Relaxed surfaces of BiAsGa2O6 (R3)

Miller indices refer to the conventional cell with roughly a = 5.0 Å, c = 18.3 Å. A slab's termination, or an adsorbate's site, needn't be the most stable one. Unless it was free, the lattice is the bulk crystal's, which may come from another functional.

A (0001) slab (2 As, 2 Bi, 4 Ga and 12 O atoms), relaxed in r2SCAN with the first 8 atoms held:
20
Lattice="5.0122 0 0 -2.5061 4.3407 0 0 0 25.0128" pbc="T T F"
O 3.201 0 10.174
O 0.906 1.568 10.174
O -1.601 2.772 10.174
Bi 0 0 11.226
As 0 2.894 13.787
O -0.814 1.48 14.553
O 1.632 2.896 14.553
O -0.818 4.306 14.553
As 0 0 7.202
O 1.623 0 8.014
O -0.811 1.406 8.014
O 1.695 2.935 8.014
Ga 2.506 1.447 9.063
Ga 0 2.894 9.064
Ga 0 0 15.616
Ga 2.506 1.447 15.609
O 3.419 0.137 16.733
O 0.915 1.311 16.733
O 3.184 2.893 16.733
Bi 0 2.894 17.714
